Relaxed structures from a DFT study of ZrCl4 adsorbed on amorphous SiO2 with 4.1 OH per nm²

They can include metastable forms and reference structures, such as a clean host or a free molecule. Learned potentials proposed many of the starting structures, and made any amorphous part.

A slab (Cl4H12O60Si29Zr), relaxed in r2SCAN+rVV10 with the first 34 atoms held:
106
Lattice="12.0481 0 0 -0.1842 12.0409 0 0 0 32" pbc="T T F"
H 6.495 8.504 5
H 1.397 2.37 5.221
H 5.891 4.253 5.189
H 11.44 11.547 5.236
O 0.269 11.591 5.618
O 0.771 2.226 5.933
O 8.161 3.645 6.092
H 10.633 4.226 6.212
Si 6.606 3.958 6.436
Si 6.571 8.685 6.449
Si 0.771 0.764 6.654
O 7.192 10.182 6.744
H 2.94 4.14 6.884
Si 9.444 3.98 7.027
O 5.941 2.668 7.147
O 7.549 7.546 7.092
O 5.076 8.57 7.086
O 2.237 0.405 7.21
O 6.488 5.182 7.481
O 9.145 0.083 7.704
O 11.695 0.874 7.784
O 9.067 5.368 7.81
O 3.884 10.753 7.875
O 9.703 2.679 7.951
Si 7.654 6.183 7.968
Si 7.948 10.878 8
Si 3.326 0.06 8.346
Si 10.2 1.178 8.301
Si 4.285 9.267 8.312
O 8.806 9.659 8.647
O 2.967 8.441 8.835
O 6.863 11.426 9.101
O 5.329 9.28 9.562
O 2.308 11.819 9.685
Si 3.016 4.297 8.327
O 3.043 5.892 8.468
O 4.477 1.159 8.661
Si 5.362 2.515 8.663
O 4.38 3.741 8.989
O 1.802 3.587 9.132
O 7.318 6.419 9.536
Si 2.853 7.021 9.575
O 6.538 2.649 9.783
O 10.366 1.105 9.901
Si 9.181 9.494 10.22
O 1.403 6.774 10.256
O 10.664 10.017 10.485
O 11.756 3.276 10.57
O 4.125 7.056 10.601
O 9.07 3.216 10.705
Si 1.325 3.31 10.66
O 9.006 7.973 10.716
Si 7.106 11.524 10.711
Si 10.463 2.379 10.906
Si 4.965 8.416 10.931
O 7.984 0.896 10.987
Si 7.642 2.472 10.955
Si 7.683 7.075 10.951
Si 1.982 0.285 11.124
O 8.136 10.356 11.11
O 1.971 1.916 11.206
O 0.293 11.82 11.319
O 6.42 7.972 11.516
O 1.758 4.57 11.611
Si 1.185 6.097 11.723
Si 11.418 10.597 11.791
O 5.871 11.429 11.766
O 4.045 9.292 11.918
O 8.021 6.037 12.143
O 2.688 11.584 12.248
O 11.718 6.048 12.313
O 0.217 9.344 12.348
O 10.65 1.874 12.421
O 7.197 2.832 12.467
O 1.927 7.18 12.692
O 10.366 11.253 12.842
Si 3.316 10.28 12.984
H 7.248 8.314 13.298
Si 1.107 8.435 13.362
Si 5.807 11.515 13.408
Si 10.266 0.697 13.461
O 8.665 0.836 13.724
Si 8.299 6.402 13.701
Si 7.447 1.94 13.823
O 6.148 0.97 13.946
Si 11.428 6.275 13.926
O 7.936 8.01 13.917
O 2.243 9.465 13.884
O 7.007 10.546 14.041
O 4.448 10.888 13.95
H 7.889 10.959 13.964
O 9.831 6.242 14.116
O 0.049 7.707 14.359
O 7.331 5.48 14.618
O 11.149 0.988 14.776
O 0.093 5.143 14.82
H 11.778 4.256 14.88
H 7.521 3.833 14.967
O 7.692 2.878 15.082
Cl 5.197 8.091 15.126
H 11.023 0.397 15.526
H 7.08 5.876 15.466
Cl 9.456 10.144 15.765
Zr 7.233 9.148 15.886
Cl 7.945 7.295 17.19
Cl 6.273 10.684 17.355

A slab (Cl4H12O60Si29Zr), relaxed in r2SCAN+rVV10 with the first 34 atoms held:
106
Lattice="12.0481 0 0 -0.1842 12.0409 0 0 0 32" pbc="T T F"
H 6.495 8.504 5
H 1.397 2.37 5.221
H 5.891 4.253 5.189
H 11.44 11.547 5.236
O 0.269 11.591 5.618
O 0.771 2.226 5.933
O 8.161 3.645 6.092
H 10.633 4.226 6.212
Si 6.606 3.958 6.436
Si 6.571 8.685 6.449
Si 0.771 0.764 6.654
O 7.192 10.182 6.744
H 2.94 4.14 6.884
Si 9.444 3.98 7.027
O 5.941 2.668 7.147
O 7.549 7.546 7.092
O 5.076 8.57 7.086
O 2.237 0.405 7.21
O 6.488 5.182 7.481
O 9.145 0.083 7.704
O 11.695 0.874 7.784
O 9.067 5.368 7.81
O 3.884 10.753 7.875
O 9.703 2.679 7.951
Si 7.654 6.183 7.968
Si 7.948 10.878 8
Si 3.326 0.06 8.346
Si 10.2 1.178 8.301
Si 4.285 9.267 8.312
O 8.806 9.659 8.647
O 2.967 8.441 8.835
O 6.863 11.426 9.101
O 5.329 9.28 9.562
O 2.308 11.819 9.685
Si 3.014 4.3 8.331
O 2.994 5.894 8.467
O 4.47 1.167 8.662
Si 5.362 2.519 8.667
O 4.39 3.758 8.982
O 1.817 3.583 9.156
O 7.332 6.412 9.538
Si 2.842 7.023 9.583
O 6.53 2.627 9.806
O 10.355 1.095 9.901
Si 9.207 9.484 10.213
O 1.407 6.789 10.305
O 11.742 3.281 10.539
O 10.691 10.009 10.491
O 4.136 7.033 10.572
O 9.056 3.193 10.742
Si 1.311 3.314 10.674
O 9.015 7.968 10.713
Si 7.115 11.495 10.704
Si 10.465 2.373 10.899
Si 4.963 8.397 10.915
O 7.974 0.869 11.032
Si 7.629 2.444 10.982
Si 7.666 7.096 10.951
Si 2.021 0.284 11.145
O 8.184 10.365 11.102
O 1.954 1.915 11.22
O 0.348 11.781 11.386
O 6.423 8.005 11.477
O 1.7 4.571 11.648
O 5.881 11.349 11.744
Si 1.182 6.115 11.776
Si 11.44 10.567 11.811
O 3.994 9.26 11.869
O 7.976 6.075 12.17
O 2.79 11.628 12.259
O 10.715 1.845 12.396
O 11.713 6.112 12.385
O 0.217 9.299 12.363
O 7.193 2.776 12.512
O 1.95 7.181 12.74
O 10.371 11.22 12.869
Si 3.372 10.28 12.964
Si 1.161 8.458 13.392
Si 5.945 11.313 13.391
Si 10.355 0.691 13.463
Cl 4.897 5.553 13.674
Si 8.215 6.516 13.71
H 8.051 10.586 13.683
O 8.794 0.946 13.828
Si 7.443 1.847 13.833
Si 11.252 6.538 13.901
O 9.718 7.054 13.864
O 2.266 9.525 13.876
O 7.147 10.318 13.893
O 4.575 10.705 13.945
O 6.252 0.773 13.964
H 7.145 8.607 14.117
O 7.145 7.632 14.266
O 0.126 7.777 14.444
O 11.316 0.769 14.752
H 7.814 4.395 14.758
O 11.396 5.219 14.828
O 7.803 5.387 14.8
O 7.515 2.851 15.105
H 11.418 1.601 15.219
H 6.751 2.996 15.693
Zr 5.867 6.385 15.75
H 11.364 5.337 15.78
Cl 4.125 7.892 16.195
Cl 5.43 4.333 16.917
Cl 7.428 7.251 17.349

A slab (Cl4H12O60Si29Zr), relaxed in r2SCAN+rVV10 with the first 34 atoms held:
106
Lattice="12.0481 0 0 -0.1842 12.0409 0 0 0 32" pbc="T T F"
H 6.495 8.504 5
H 1.397 2.37 5.221
H 5.891 4.253 5.189
H 11.44 11.547 5.236
O 0.269 11.591 5.618
O 0.771 2.226 5.933
O 8.161 3.645 6.092
H 10.633 4.226 6.212
Si 6.606 3.958 6.436
Si 6.571 8.685 6.449
Si 0.771 0.764 6.654
O 7.192 10.182 6.744
H 2.94 4.14 6.884
Si 9.444 3.98 7.027
O 5.941 2.668 7.147
O 7.549 7.546 7.092
O 5.076 8.57 7.086
O 2.237 0.405 7.21
O 6.488 5.182 7.481
O 9.145 0.083 7.704
O 11.695 0.874 7.784
O 9.067 5.368 7.81
O 3.884 10.753 7.875
O 9.703 2.679 7.951
Si 7.654 6.183 7.968
Si 7.948 10.878 8
Si 3.326 0.06 8.346
Si 10.2 1.178 8.301
Si 4.285 9.267 8.312
O 8.806 9.659 8.647
O 2.967 8.441 8.835
O 6.863 11.426 9.101
O 5.329 9.28 9.562
O 2.308 11.819 9.685
Si 3.016 4.299 8.33
O 2.999 5.894 8.458
O 4.47 1.167 8.662
Si 5.363 2.519 8.668
O 4.391 3.757 8.984
O 1.818 3.586 9.158
O 7.333 6.412 9.538
Si 2.846 7.02 9.576
O 6.53 2.627 9.809
O 10.356 1.093 9.901
Si 9.203 9.482 10.213
O 1.407 6.786 10.291
O 11.739 3.279 10.538
O 10.686 10.013 10.492
O 4.139 7.029 10.565
Si 1.308 3.313 10.674
O 9.014 7.967 10.716
Si 7.112 11.494 10.704
O 9.056 3.189 10.753
Si 10.466 2.369 10.903
Si 4.963 8.393 10.912
O 7.975 0.866 11.028
Si 7.628 2.44 10.988
Si 7.666 7.092 10.954
Si 2.022 0.282 11.146
O 8.179 10.363 11.104
O 1.95 1.913 11.221
O 0.351 11.771 11.394
O 6.423 8.003 11.477
O 1.691 4.572 11.649
O 5.876 11.351 11.741
Si 1.178 6.12 11.761
Si 11.437 10.561 11.814
O 3.991 9.255 11.866
O 7.974 6.068 12.169
O 2.795 11.628 12.258
O 10.727 1.836 12.396
O 11.713 6.135 12.373
O 0.204 9.287 12.367
O 7.192 2.763 12.52
O 1.959 7.179 12.726
O 10.376 11.213 12.883
Si 3.37 10.275 12.96
Si 1.16 8.445 13.384
Si 5.942 11.305 13.389
Si 10.354 0.696 13.465
Cl 4.878 5.543 13.594
H 8.039 10.545 13.582
Si 8.205 6.495 13.715
O 8.786 0.915 13.815
Si 7.444 1.832 13.84
Si 11.244 6.522 13.907
O 9.71 7.024 13.874
O 2.255 9.526 13.867
O 7.149 10.306 13.874
O 4.574 10.692 13.944
O 6.247 0.761 13.971
H 7.132 8.587 14.115
O 7.129 7.612 14.261
O 0.14 7.752 14.442
O 11.315 0.951 14.734
H 7.835 4.38 14.786
O 7.761 5.37 14.794
O 11.264 5.235 14.875
O 7.529 2.822 15.119
H 0.039 4.843 15.171
H 11.301 0.356 15.484
H 6.753 2.984 15.689
Zr 5.807 6.352 15.702
Cl 4.004 7.802 16.119
Cl 5.368 4.284 16.837
Cl 7.277 7.261 17.352

A slab (Cl4H12O60Si29Zr), relaxed in r2SCAN+rVV10 with the first 34 atoms held:
106
Lattice="12.0481 0 0 -0.1842 12.0409 0 0 0 32" pbc="T T F"
H 6.495 8.504 5
H 1.397 2.37 5.221
H 5.891 4.253 5.189
H 11.44 11.547 5.236
O 0.269 11.591 5.618
O 0.771 2.226 5.933
O 8.161 3.645 6.092
H 10.633 4.226 6.212
Si 6.606 3.958 6.436
Si 6.571 8.685 6.449
Si 0.771 0.764 6.654
O 7.192 10.182 6.744
H 2.94 4.14 6.884
Si 9.444 3.98 7.027
O 5.941 2.668 7.147
O 7.549 7.546 7.092
O 5.076 8.57 7.086
O 2.237 0.405 7.21
O 6.488 5.182 7.481
O 9.145 0.083 7.704
O 11.695 0.874 7.784
O 9.067 5.368 7.81
O 3.884 10.753 7.875
O 9.703 2.679 7.951
Si 7.654 6.183 7.968
Si 7.948 10.878 8
Si 3.326 0.06 8.346
Si 10.2 1.178 8.301
Si 4.285 9.267 8.312
O 8.806 9.659 8.647
O 2.967 8.441 8.835
O 6.863 11.426 9.101
O 5.329 9.28 9.562
O 2.308 11.819 9.685
Si 3.008 4.299 8.335
O 2.992 5.895 8.473
O 4.471 1.166 8.66
Si 5.366 2.517 8.674
O 4.382 3.75 8.984
O 1.8 3.608 9.168
O 7.311 6.432 9.53
Si 2.846 7.026 9.586
O 6.521 2.624 9.828
O 10.345 1.088 9.901
Si 9.211 9.472 10.207
O 1.415 6.807 10.322
O 10.704 9.982 10.462
O 11.718 3.272 10.559
O 4.14 7.035 10.576
Si 1.286 3.322 10.681
O 9.004 7.96 10.716
Si 7.116 11.479 10.704
O 9.041 3.17 10.787
Si 10.449 2.348 10.925
Si 4.96 8.407 10.916
O 7.959 0.852 11.041
Si 7.607 2.425 11.026
Si 7.652 7.095 10.952
Si 2.01 0.298 11.134
O 8.202 10.361 11.1
O 1.948 1.929 11.217
O 0.334 11.795 11.347
O 6.407 7.994 11.508
O 1.657 4.58 11.669
O 5.882 11.277 11.727
Si 1.173 6.134 11.785
Si 11.453 10.562 11.77
O 3.963 9.255 11.859
O 7.958 6.029 12.127
O 0.276 9.304 12.29
O 2.767 11.641 12.254
O 10.728 1.794 12.407
O 11.7 6.185 12.388
O 7.163 2.73 12.553
O 1.96 7.171 12.775
O 10.392 11.178 12.847
Si 3.364 10.3 12.948
Cl 4.989 5.124 13.262
Si 1.176 8.488 13.366
Si 5.969 11.226 13.38
Si 10.338 0.637 13.468
H 7.997 10.299 13.524
Si 8.297 6.294 13.683
O 8.793 0.906 13.832
O 9.664 7.162 13.791
O 6.281 0.67 13.949
Si 7.422 1.801 13.887
Si 11.203 6.667 13.878
O 2.271 9.54 13.879
O 7.105 10.154 13.863
O 4.559 10.705 13.927
H 6.997 8.059 14.338
O 0.109 7.865 14.425
O 8.523 4.899 14.468
O 7.063 7.091 14.451
O 11.298 0.69 14.765
H 9.39 4.832 14.903
O 11.207 5.414 14.926
O 7.33 2.658 15.231
H 7.596 3.587 15.153
H 11.149 1.358 15.435
H -0.016 5.21 15.378
Zr 4.996 6.154 15.387
Cl 4.714 8.419 15.887
Cl 2.795 5.471 15.959
Cl 6.267 5.135 17.051

A slab (H12O60Si29), relaxed in r2SCAN+rVV10 with the first 34 atoms held:
101
Lattice="12.0481 0 0 -0.1842 12.0409 0 0 0 28" pbc="T T F"
H 6.495 8.504 5
H 1.397 2.37 5.221
H 5.891 4.253 5.189
H 11.44 11.547 5.236
O 0.269 11.591 5.618
O 0.771 2.226 5.933
O 8.161 3.645 6.092
H 10.633 4.226 6.212
Si 6.606 3.958 6.436
Si 6.571 8.685 6.449
Si 0.771 0.764 6.654
O 7.192 10.182 6.744
H 2.94 4.14 6.884
Si 9.444 3.98 7.027
O 5.941 2.668 7.147
O 7.549 7.546 7.092
O 5.076 8.57 7.086
O 2.237 0.405 7.21
O 6.488 5.182 7.481
O 9.145 0.083 7.704
O 11.695 0.874 7.784
O 9.067 5.368 7.81
O 3.884 10.753 7.875
O 9.703 2.679 7.951
Si 7.654 6.183 7.968
Si 7.948 10.878 8
Si 3.326 0.06 8.346
Si 10.2 1.178 8.301
Si 4.285 9.267 8.312
O 8.806 9.659 8.647
O 2.967 8.441 8.835
O 6.863 11.426 9.101
O 5.329 9.28 9.562
O 2.308 11.819 9.685
Si 3.027 4.29 8.323
O 3.038 5.887 8.446
O 4.472 1.162 8.659
Si 5.365 2.512 8.662
O 4.392 3.745 8.992
O 1.818 3.565 9.125
O 7.338 6.412 9.543
Si 2.856 7.013 9.556
O 6.543 2.62 9.779
O 10.363 1.106 9.903
O 1.402 6.764 10.23
Si 9.169 9.494 10.226
O 11.758 3.282 10.542
O 10.637 10.05 10.527
Si 1.329 3.297 10.648
O 4.128 7.031 10.576
O 9.057 3.207 10.717
O 9.013 7.973 10.706
Si 7.086 11.515 10.71
Si 10.463 2.392 10.891
Si 4.972 8.39 10.915
O 7.982 0.876 11.024
Si 7.633 2.452 10.964
Si 7.688 7.076 10.97
Si 1.989 0.27 11.135
O 8.117 10.35 11.11
O 1.963 1.903 11.213
O 0.3 11.811 11.364
O 6.41 7.949 11.506
O 1.764 4.56 11.596
Si 1.184 6.086 11.691
O 5.826 11.423 11.727
Si 11.39 10.614 11.837
O 4.017 9.246 11.893
O 8.048 6.054 12.169
O 11.717 6.032 12.275
O 2.707 11.569 12.258
O 10.684 1.898 12.406
O 0.17 9.351 12.404
O 7.155 2.82 12.463
O 1.915 7.175 12.665
O 10.353 11.289 12.913
Si 3.333 10.247 12.97
Si 1.092 8.415 13.358
Si 5.869 11.42 13.383
Si 10.277 0.768 13.476
Si 8.375 6.497 13.706
O 8.706 0.961 13.812
Si 7.39 1.948 13.833
H 7.58 8.684 13.825
H 7.964 10.76 13.759
O 6.171 0.884 13.941
Si 11.452 6.207 13.897
O 2.247 9.434 13.876
O 7.064 10.449 13.911
O 4.506 10.771 13.94
O 8.329 8.083 13.957
O 9.871 6.062 14.127
O 0.048 7.653 14.354
O 7.307 5.664 14.633
H 11.937 4.177 14.729
O 0.199 5.086 14.748
O 11.215 1.07 14.762
H 7.366 3.899 14.904
O 7.466 2.945 15.08
H 11.133 0.526 15.546
H 7.11 6.055 15.488
